Relaxed structures: AuZn5

In AuZn5, every Au atom was replaced by Mg, Cd or Hg. Each began in the structure of AuZn5, and the atoms and the lattice relaxed within its symmetry.

MgZn5 (P-62m), unstable to distortion according to a learned potential, relaxed in r2SCAN (VASP):
{"group": "P-62m", "cell": {"a": 5.023, "c": 4.23}, "sites": [["Mg", "1a", 0, 0, 0], ["Zn", "2c", "1/3", "2/3", 0], ["Zn", "3g", 0, 0.4038, 0.5]]}

MgZn5 (P-62m), unstable to distortion according to a learned potential, relaxed in PBEsol (VASP):
{"group": "P-62m", "cell": {"a": 4.99, "c": 4.23}, "sites": [["Mg", "1a", 0, 0, 0], ["Zn", "2c", "1/3", "2/3", 0], ["Zn", "3g", 0, 0.3943, 0.5]]}

HgZn5 (P-62m), unstable to distortion according to a learned potential, relaxed in PBEsol (VASP):
{"group": "P-62m", "cell": {"a": 5.028, "c": 4.264}, "sites": [["Hg", "1a", 0, 0, 0], ["Zn", "2c", "1/3", "2/3", 0], ["Zn", "3g", 0, 0.3663, 0.5]]}

MgZn5 (P-62m), held on the lattice of AuZn5, relaxed in r2SCAN (VASP):
{"group": "P-62m", "cell": {"a": 4.791, "c": 4.389}, "sites": [["Mg", "1a", 0, 0, 0], ["Zn", "2c", "1/3", "2/3", 0], ["Zn", "3g", 0, 0.3596, 0.5]]}

MgZn5 (P-62m), held on the lattice of AuZn5, relaxed in PBEsol (VASP):
{"group": "P-62m", "cell": {"a": 4.76, "c": 4.379}, "sites": [["Mg", "1a", 0, 0, 0], ["Zn", "2c", "1/3", "2/3", 0], ["Zn", "3g", 0, 0.3563, 0.5]]}
